Relaxed structures: P63/mmc Nb2AlC(10-10) on R-3m BaGeF6(11-20)

2 cells of Nb2AlC(10-10) on 3 of BaGeF6(11-20), with [1-210] along [1-102]; the film is strained by +1.8% and +1.2% in the plane and −0.7% along its normal. The learned potential PET-MAD placed the film on the substrate, for up to three pairs of terminations. DFT then relaxed up to 6 Å on each side of the interface, with the rest of the substrate held and the rest of the film rigid, and the same atoms of each slab alone.

The interface (20 Al, 15 Ba, 20 C, 90 F, 15 Ge and 40 Nb atoms), relaxed in r2SCAN+rVV10:
200
Lattice="-1.3614 6.157 0 -14.4364 0 0 0 0 46.08" pbc="T T F"
F -13.831 2.369 6.931
F -9.018 2.369 6.931
F -4.206 2.369 6.931
F -11.594 3.779 6.93
F -6.782 3.779 6.93
F -1.97 3.779 6.93
F -11.883 1.449 8.142
F -7.071 1.449 8.142
F -2.259 1.449 8.142
Ge -12.71 3.074 8.116
Ge -7.898 3.074 8.116
Ge -3.086 3.074 8.116
F -13.535 4.699 8.146
F -8.723 4.699 8.146
F -3.91 4.699 8.146
Ba -15.796 6.154 8.282
Ba -10.984 6.154 8.282
Ba -6.171 6.154 8.282
F -13.818 2.46 9.427
F -9.006 2.46 9.427
F -4.194 2.46 9.427
F -11.599 3.693 9.424
F -6.787 3.693 9.424
F -1.975 3.693 9.424
F -10.88 0.586 10.631
F -6.068 0.586 10.631
F -1.256 0.586 10.631
F -14.541 5.569 10.632
F -9.729 5.569 10.632
F -4.917 5.569 10.632
Ba -10.306 3.077 11.821
Ba -5.493 3.077 11.821
Ba -0.681 3.077 11.821
F -12.759 1.641 11.877
F -7.947 1.641 11.877
F -3.135 1.641 11.877
F -12.661 4.512 11.879
F -7.849 4.512 11.879
F -3.037 4.512 11.879
Ge -13.391 6.155 11.892
Ge -8.579 6.155 11.892
Ge -3.767 6.155 11.892
F -10.871 0.587 13.132
F -6.059 0.587 13.132
F -1.247 0.587 13.132
F -14.551 5.57 13.132
F -9.739 5.57 13.132
F -4.926 5.57 13.132
F -13.87 2.491 14.26
F -9.058 2.491 14.26
F -4.246 2.491 14.26
F -11.552 3.666 14.26
F -6.74 3.666 14.26
F -1.928 3.666 14.26
Ba -9.624 0 15.514
Ba -4.812 0 15.514
Ba 0 0 15.514
F -11.976 1.429 15.514
F -7.163 1.429 15.514
F -2.351 1.429 15.514
Ge -12.711 3.079 15.514
Ge -7.899 3.079 15.514
Ge -3.087 3.079 15.514
F -13.447 4.728 15.514
F -8.634 4.728 15.514
F -3.822 4.728 15.514
F -13.87 2.491 16.768
F -9.058 2.491 16.768
F -4.246 2.491 16.768
F -11.552 3.666 16.768
F -6.74 3.666 16.768
F -1.928 3.666 16.768
F -10.871 0.587 17.895
F -6.059 0.587 17.895
F -1.247 0.587 17.895
F -14.551 5.57 17.895
F -9.739 5.57 17.895
F -4.926 5.57 17.895
Ge -12.043 0.023 19.14
Ge -7.231 0.024 19.14
Ge -2.424 0.031 19.138
F -12.767 1.666 19.115
F -7.965 1.66 19.111
F -3.141 1.672 19.082
Ba -15.112 3.099 19.172
Ba -10.327 3.099 19.169
Ba -5.503 3.102 19.161
F -12.667 4.54 19.178
F -7.85 4.545 19.197
F -3.043 4.552 19.198
F -10.905 0.613 20.403
F -6.096 0.633 20.395
F -1.303 0.635 20.411
F -14.578 5.63 20.381
F -9.756 5.611 20.393
F -4.984 5.636 20.357
F -4.071 2.511 21.41
F -9.038 2.471 21.476
F -13.801 2.476 21.57
F -11.577 3.675 21.625
F -1.814 3.756 21.59
F -6.74 3.623 21.691
F -3.854 4.798 22.627
Ge -3.059 3.183 22.743
Ba -4.852 0.008 22.762
Ba -14.442 0.098 22.79
F -7.22 1.35 22.827
Ge -7.997 2.998 22.84
F -13.554 4.737 22.822
Ba -11.046 6.121 22.76
F -11.941 1.465 22.949
F -2.275 1.579 22.915
Ge -12.738 3.106 22.911
F -8.704 4.665 22.86
F -4.367 2.581 23.83
F -9.201 2.344 23.967
F -13.929 2.454 24.061
F -11.649 3.815 24.117
F -2.065 3.926 24.09
F -6.932 3.531 24.195
Al -4.26 2.181 25.93
Al -4.943 5.406 26.099
Nb -6.857 3.307 26.477
Nb -2.364 4.261 26.497
Nb -6.102 0.254 26.678
Nb -1.733 1.207 26.655
C -7.806 1.487 27.144
C -8.486 4.546 27.141
C -1.378 6.109 27.102
C -0.731 3.041 27.166
Nb -13.724 1.738 28.12
Nb -9.226 2.772 28.109
Nb -14.418 4.822 28.106
Nb -9.919 5.846 28.13
Al -4.596 3.741 28.316
Al -3.924 0.747 28.438
Al -11.139 0.717 28.982
Al -11.823 3.794 28.979
Nb -2.712 5.825 29.039
Nb -6.504 1.753 29.067
Nb -2.023 2.756 29.071
Nb -7.166 4.828 29.052
C -0.439 1.483 29.909
C -8.102 3.018 29.911
C -1.106 4.574 29.909
C -8.764 6.092 29.909
Nb -13.341 0.214 30.802
Nb -8.943 1.212 30.805
Nb -14.021 3.293 30.804
Nb -9.621 4.29 30.804
Al -4.936 5.313 30.844
Al -4.266 2.27 30.87
Nb -6.143 0.229 31.67
Nb -1.7 1.198 31.673
Al -11.483 2.253 31.658
Nb -6.823 3.307 31.67
Nb -2.381 4.276 31.673
Al -12.164 5.332 31.658
C -7.704 1.483 32.553
C -0.825 3.022 32.555
C -8.385 4.561 32.553
C -1.506 6.101 32.555
Nb -13.701 1.767 33.435
Nb -9.261 2.736 33.439
Nb -14.382 4.845 33.435
Nb -9.941 5.814 33.439
Al -3.926 0.721 33.452
Al -4.607 3.799 33.452
Al -11.143 0.711 34.297
Nb -6.477 1.754 34.309
Nb -2.048 2.754 34.314
Al -11.824 3.79 34.297
Nb -7.158 4.832 34.309
Nb -2.729 5.832 34.314
C -0.508 1.482 35.186
C -8.02 3.025 35.185
C -1.189 4.561 35.186
C -8.701 6.104 35.185
Al -4.266 2.255 36.047
Al -4.947 5.333 36.047
Nb -13.364 0.218 36.068
Nb -8.919 1.207 36.069
Nb -14.045 3.297 36.068
Nb -9.6 4.286 36.069
Al -11.484 2.253 36.83
Al -12.165 5.331 36.83
Nb -6.189 0.201 36.961
Nb -1.656 1.227 36.966
Nb -6.87 3.279 36.961
Nb -2.336 4.306 36.966
C -7.581 1.507 37.964
C -0.943 3.001 37.969
C -8.262 4.586 37.964
C -1.624 6.079 37.969
Nb -13.723 1.753 38.533
Nb -9.242 2.752 38.523
Nb -14.403 4.832 38.533
Nb -9.923 5.831 38.523
Al -11.142 0.718 39.138
Al -11.822 3.796 39.138

The strained slab of P63/mmc Nb2AlC(10-10) alone (20 Al, 20 C and 40 Nb atoms), relaxed in r2SCAN+rVV10:
80
Lattice="-1.3614 6.157 0 -14.4364 0 0 0 0 26.88" pbc="T T F"
Al -4.347 2.271 6.681
Al -5.027 5.349 6.68
Nb -6.175 0.246 7.471
Nb -1.837 1.217 7.471
Nb -6.856 3.325 7.471
Nb -2.518 4.296 7.471
C -7.858 1.488 8.024
C -0.836 3.053 8.025
C -8.538 4.567 8.024
C -1.517 6.132 8.025
Nb -13.833 1.756 8.992
Nb -9.297 2.784 8.991
Nb -14.514 4.835 8.992
Nb -9.978 5.863 8.991
Al -4.006 0.73 9.208
Al -4.687 3.81 9.208
Al -11.225 0.731 9.847
Al -11.905 3.81 9.847
Nb -6.58 1.772 9.95
Nb -2.112 2.768 9.951
Nb -7.261 4.851 9.95
Nb -2.793 5.847 9.951
C -0.518 1.509 10.795
C -8.176 3.032 10.794
C -1.198 4.587 10.795
C -8.857 6.111 10.794
Nb -13.424 0.235 11.688
Nb -9.025 1.227 11.688
Al -4.345 2.271 11.722
Nb -14.104 3.313 11.688
Nb -9.706 4.306 11.688
Al -5.026 5.349 11.722
Al -11.566 2.271 12.544
Al -12.247 5.35 12.544
Nb -6.226 0.247 12.555
Nb -1.783 1.216 12.559
Nb -6.907 3.325 12.555
Nb -2.464 4.294 12.559
C -7.787 1.501 13.439
C -0.909 3.04 13.44
C -8.468 4.579 13.439
C -1.589 6.119 13.44
Al -4.009 0.739 14.338
Nb -13.784 1.785 14.321
Nb -9.344 2.754 14.324
Al -4.69 3.817 14.338
Nb -14.465 4.863 14.321
Nb -10.024 5.832 14.324
Al -11.226 0.729 15.183
Nb -6.56 1.772 15.194
Nb -2.131 2.772 15.2
Al -11.907 3.808 15.183
Nb -7.241 4.85 15.194
Nb -2.812 5.85 15.2
C -0.592 1.5 16.071
C -8.104 3.043 16.071
C -1.272 4.579 16.071
C -8.784 6.122 16.071
Al -4.35 2.273 16.932
Al -5.03 5.351 16.932
Nb -13.448 0.236 16.954
Nb -9.003 1.225 16.954
Nb -14.128 3.315 16.954
Nb -9.683 4.304 16.954
Al -11.567 2.271 17.715
Al -12.248 5.349 17.715
Nb -6.273 0.219 17.846
Nb -6.954 3.297 17.846
Nb -1.739 1.245 17.852
Nb -2.42 4.324 17.852
C -7.664 1.525 18.849
C -8.345 4.604 18.849
C -1.027 3.019 18.855
C -1.707 6.097 18.855
Nb -13.806 1.771 19.418
Nb -9.326 2.77 19.409
Nb -14.487 4.85 19.418
Nb -10.007 5.849 19.409
Al -11.225 0.736 20.023
Al -11.906 3.814 20.023
